Relaxed crystal structures

Cu2SiTe2S (Cmc21), relaxed in r2SCAN:
{"group": "Cmc2_1", "cell": {"a": 12.183, "b": 6.875, "c": 6.529}, "sites": [["Cu", "8b", 0.146, 0.1851, 0], ["Si", "4a", 0, 0.3542, 0.5102], ["Te", "8b", 0.1646, 0.1737, 0.3882], ["S", "4a", 0, 0.3502, 0.8692]]}

Ag2SiTe2Se (Cmc21), relaxed in r2SCAN:
{"group": "Cmc2_1", "cell": {"a": 13.141, "b": 7.512, "c": 6.907}, "sites": [["Ag", "8b", 0.149, 0.16, 0], ["Si", "4a", 0, 0.3552, 0.4885], ["Te", "8b", 0.1578, 0.1964, 0.397], ["Se", "4a", 0, 0.3606, 0.844]]}

Cu2GeTe2S (Cmc21), relaxed in r2SCAN:
{"group": "Cmc2_1", "cell": {"a": 12.281, "b": 6.961, "c": 6.671}, "sites": [["Cu", "8b", 0.1494, 0.1853, 0], ["Ge", "4a", 0, 0.3479, 0.5163], ["Te", "8b", 0.1685, 0.1661, 0.3816], ["S", "4a", 0, 0.3386, 0.884]]}

Cu2GeTe2Se (Cmc21), relaxed in r2SCAN:
{"group": "Cmc2_1", "cell": {"a": 12.442, "b": 7.088, "c": 6.804}, "sites": [["Cu", "8b", 0.1582, 0.1751, 0], ["Ge", "4a", 0, 0.3409, 0.5026], ["Te", "8b", 0.1692, 0.1662, 0.3752], ["Se", "4a", 0, 0.3294, 0.8785]]}
